Relaxed structures from a DFT study of HfBr4 adsorbed on Si-terminated HfSi(210) (axes b < c < a)

They can include metastable forms and reference structures, such as a clean host or a free molecule. Learned potentials proposed many of the starting structures, and made any amorphous part.

A slab (Br4Hf25Si24), relaxed in rev-vdW-DF2 with the first 20 atoms held:
53
Lattice="11.48 0 0 -4.7718 9.3161 0 0 0 22.5" pbc="T T F"
Si 0.788 1.233 6
Si 4.815 4.577 6
Si -1.598 5.891 6
Si 2.429 9.235 6
Hf 9.566 1.217 6.156
Hf 3.223 2.393 6.156
Hf 7.18 5.875 6.156
Hf 0.837 7.051 6.156
Hf 6.514 2.595 6.669
Hf 0.172 3.771 6.669
Hf 4.129 7.253 6.669
Hf -2.214 8.428 6.669
Si 4.923 0.411 6.825
Si 8.95 3.754 6.825
Si 2.537 5.069 6.825
Si 6.564 8.412 6.825
Si 2.329 3.303 8.543
Si 7.395 4.618 8.543
Si -0.057 7.961 8.543
Si 5.009 9.276 8.543
Hf 4.692 4.599 8.737
Hf -1.65 5.767 8.746
Hf 0.732 1.109 8.753
Hf 2.302 9.28 8.753
Hf 4.02 1.341 9.221
Hf 9.176 2.486 9.233
Hf 1.655 6 9.236
Hf 6.807 7.131 9.223
Si 0.071 3.765 9.343
Si -2.315 8.424 9.342
Si 6.447 2.525 9.39
Si 4.09 7.174 9.385
Hf 2.225 3.336 11.172
Hf 7.37 4.536 11.172
Hf -0.153 8.013 11.194
Si 2.544 8.003 11.19
Si -0.168 2.083 11.33
Si 4.936 3.312 11.321
Si -2.52 6.736 11.325
Hf 4.965 9.162 11.344
Hf 1.564 0.076 11.621
Hf -0.817 4.731 11.621
Hf 4.337 5.874 11.742
Hf 6.701 1.218 11.75
Si 3.912 1.219 12.009
Si 9.025 2.582 11.995
Si 1.563 5.889 12.041
Si 6.701 7.138 11.984
Hf 2.766 7.905 13.841
Br 5.052 9.213 14.223
Br 6.586 1.06 14.414
Br 4.309 5.781 14.434
Br 0.951 7.036 15.37

A slab (Br4Hf25Si24), relaxed in rev-vdW-DF2 with the first 20 atoms held:
53
Lattice="11.48 0 0 -4.7718 9.3161 0 0 0 22.5" pbc="T T F"
Si 0.788 1.233 6
Si 4.815 4.577 6
Si -1.598 5.891 6
Si 2.429 9.235 6
Hf 9.566 1.217 6.156
Hf 3.223 2.393 6.156
Hf 7.18 5.875 6.156
Hf 0.837 7.051 6.156
Hf 6.514 2.595 6.669
Hf 0.172 3.771 6.669
Hf 4.129 7.253 6.669
Hf -2.214 8.428 6.669
Si 4.923 0.411 6.825
Si 8.95 3.754 6.825
Si 2.537 5.069 6.825
Si 6.564 8.412 6.825
Si 2.329 3.303 8.543
Si 7.395 4.618 8.543
Si -0.057 7.961 8.543
Si 5.009 9.276 8.543
Hf 4.69 4.6 8.736
Hf -1.648 5.766 8.742
Hf 2.299 9.287 8.743
Hf 0.731 1.105 8.756
Hf 4.021 1.341 9.225
Hf 9.174 2.486 9.229
Hf 1.653 5.996 9.2
Hf 6.808 7.137 9.23
Si 0.068 3.763 9.341
Si 6.442 2.531 9.38
Si 4.093 7.167 9.374
Si -2.308 8.425 9.354
Si 2.533 7.998 11.129
Hf 2.225 3.316 11.161
Hf 7.359 4.54 11.174
Si -0.179 2.079 11.327
Si 4.929 3.323 11.327
Si -2.536 6.735 11.305
Hf -0.15 7.999 11.3
Hf 4.941 9.161 11.36
Hf 1.562 0.08 11.628
Hf -0.823 4.728 11.621
Hf 6.705 1.229 11.709
Hf 4.319 5.888 11.742
Si 1.587 5.841 11.938
Si 3.909 1.235 12.015
Si 9.018 2.589 11.994
Si 6.692 7.137 12.008
Hf 2.619 8.011 13.715
Br 4.98 9.192 14.223
Br 0.074 7.505 14.337
Br 6.597 1.176 14.402
Br 3.99 5.85 14.479

A slab (Br4Hf25Si24), relaxed in rev-vdW-DF2 with the first 20 atoms held:
53
Lattice="11.48 0 0 -4.7718 9.3161 0 0 0 22.5" pbc="T T F"
Si 0.788 1.233 6
Si 4.815 4.577 6
Si -1.598 5.891 6
Si 2.429 9.235 6
Hf 9.566 1.217 6.156
Hf 3.223 2.393 6.156
Hf 7.18 5.875 6.156
Hf 0.837 7.051 6.156
Hf 6.514 2.595 6.669
Hf 0.172 3.771 6.669
Hf 4.129 7.253 6.669
Hf -2.214 8.428 6.669
Si 4.923 0.411 6.825
Si 8.95 3.754 6.825
Si 2.537 5.069 6.825
Si 6.564 8.412 6.825
Si 2.329 3.303 8.543
Si 7.395 4.618 8.543
Si -0.057 7.961 8.543
Si 5.009 9.276 8.543
Hf 0.729 1.122 8.742
Hf 4.684 4.61 8.741
Hf 2.296 9.264 8.749
Hf -1.642 5.763 8.76
Hf 4.03 1.36 9.217
Hf 9.178 2.477 9.226
Hf 1.644 5.995 9.229
Hf 6.805 7.154 9.242
Si 6.455 2.519 9.343
Si 4.067 7.176 9.347
Si 0.072 3.759 9.385
Si -2.301 8.448 9.381
Hf 2.246 3.333 11.167
Hf 7.379 4.511 11.201
Si -2.529 6.708 11.19
Hf 4.977 9.176 11.18
Si -0.165 2.074 11.315
Si 4.96 3.333 11.33
Hf -0.174 7.993 11.342
Si 2.561 7.961 11.328
Hf 6.718 1.229 11.612
Hf 4.332 5.89 11.613
Hf 1.562 0.089 11.744
Hf -0.835 4.727 11.752
Si 3.969 1.271 11.986
Si 9.015 2.464 12.007
Si 1.629 5.818 11.997
Si 6.662 7.146 12.044
Hf -2.497 6.938 13.845
Br -0.095 8.027 14.22
Br 1.466 0.118 14.435
Br -1.046 4.723 14.415
Br 7.219 5.975 15.374

A slab (Br4Hf25Si24), relaxed in rev-vdW-DF2 with the first 20 atoms held:
53
Lattice="11.48 0 0 -4.7718 9.3161 0 0 0 22.5" pbc="T T F"
Si 0.788 1.233 6
Si 4.815 4.577 6
Si -1.598 5.891 6
Si 2.429 9.235 6
Hf 9.566 1.217 6.156
Hf 3.223 2.393 6.156
Hf 7.18 5.875 6.156
Hf 0.837 7.051 6.156
Hf 6.514 2.595 6.669
Hf 0.172 3.771 6.669
Hf 4.129 7.253 6.669
Hf -2.214 8.428 6.669
Si 4.923 0.411 6.825
Si 8.95 3.754 6.825
Si 2.537 5.069 6.825
Si 6.564 8.412 6.825
Si 2.329 3.303 8.543
Si 7.395 4.618 8.543
Si -0.057 7.961 8.543
Si 5.009 9.276 8.543
Hf -1.639 5.763 8.746
Hf 0.74 1.113 8.763
Hf 4.695 4.6 8.751
Hf 2.296 9.275 8.768
Hf 4.03 1.364 9.217
Hf 9.18 2.484 9.249
Hf 1.649 6.027 9.152
Hf 6.806 7.144 9.243
Si 6.463 2.522 9.412
Si 0.074 3.766 9.387
Si 4.095 7.167 9.382
Si -2.302 8.426 9.35
Hf 2.255 3.279 11.146
Hf 7.39 4.519 11.199
Si 2.544 7.979 11.225
Hf 4.994 9.178 11.185
Si -0.146 2.058 11.333
Si -2.545 6.704 11.261
Hf -0.187 8.01 11.253
Si 4.971 3.365 11.357
Hf 1.607 0.079 11.648
Si 1.618 5.795 11.738
Hf 6.744 1.199 11.815
Hf -0.794 4.711 11.802
Hf 4.326 5.951 11.81
Si 3.978 1.29 11.998
Si 9.062 2.531 12.056
Si 6.702 7.193 12.054
Hf 1.57 7.269 13.823
Br -0.901 8.102 14.129
Br 7.032 0.466 14.474
Br 0.243 4.895 14.471
Br 3.929 6.267 14.553

A slab (Br4Hf25Si24), relaxed in rev-vdW-DF2 with the first 20 atoms held:
53
Lattice="11.48 0 0 -4.7718 9.3161 0 0 0 22.5" pbc="T T F"
Si 0.788 1.233 6
Si 4.815 4.577 6
Si -1.598 5.891 6
Si 2.429 9.235 6
Hf 9.566 1.217 6.156
Hf 3.223 2.393 6.156
Hf 7.18 5.875 6.156
Hf 0.837 7.051 6.156
Hf 6.514 2.595 6.669
Hf 0.172 3.771 6.669
Hf 4.129 7.253 6.669
Hf -2.214 8.428 6.669
Si 4.923 0.411 6.825
Si 8.95 3.754 6.825
Si 2.537 5.069 6.825
Si 6.564 8.412 6.825
Si 2.329 3.303 8.543
Si 7.395 4.618 8.543
Si -0.057 7.961 8.543
Si 5.009 9.276 8.543
Hf 4.688 4.614 8.742
Hf -1.639 5.765 8.749
Hf 0.738 1.107 8.76
Hf 2.304 9.276 8.751
Hf 4.024 1.341 9.236
Hf 9.182 2.484 9.231
Hf 1.643 5.997 9.227
Hf 6.795 7.141 9.204
Si 6.451 2.528 9.35
Si 0.08 3.756 9.344
Si 4.066 7.182 9.397
Si -2.31 8.427 9.386
Hf 2.24 3.343 11.177
Hf 7.394 4.517 11.168
Hf -0.131 8.006 11.178
Si -0.139 2.071 11.334
Si 4.953 3.325 11.318
Si -2.469 6.726 11.287
Si 2.551 7.97 11.318
Hf 4.954 9.196 11.303
Hf 6.742 1.246 11.625
Hf -0.794 4.733 11.623
Hf 1.598 0.078 11.798
Hf 4.324 5.884 11.78
Si 6.681 7.151 11.828
Si 4.023 1.212 12.041
Si 9.041 2.586 11.991
Si 1.563 5.86 12.022
Br 9.305 0.16 14.267
Hf 6.269 7.558 14.254
Br 1.437 0.145 14.497
Br 4.224 5.866 14.486
Br 7.713 6 15.602
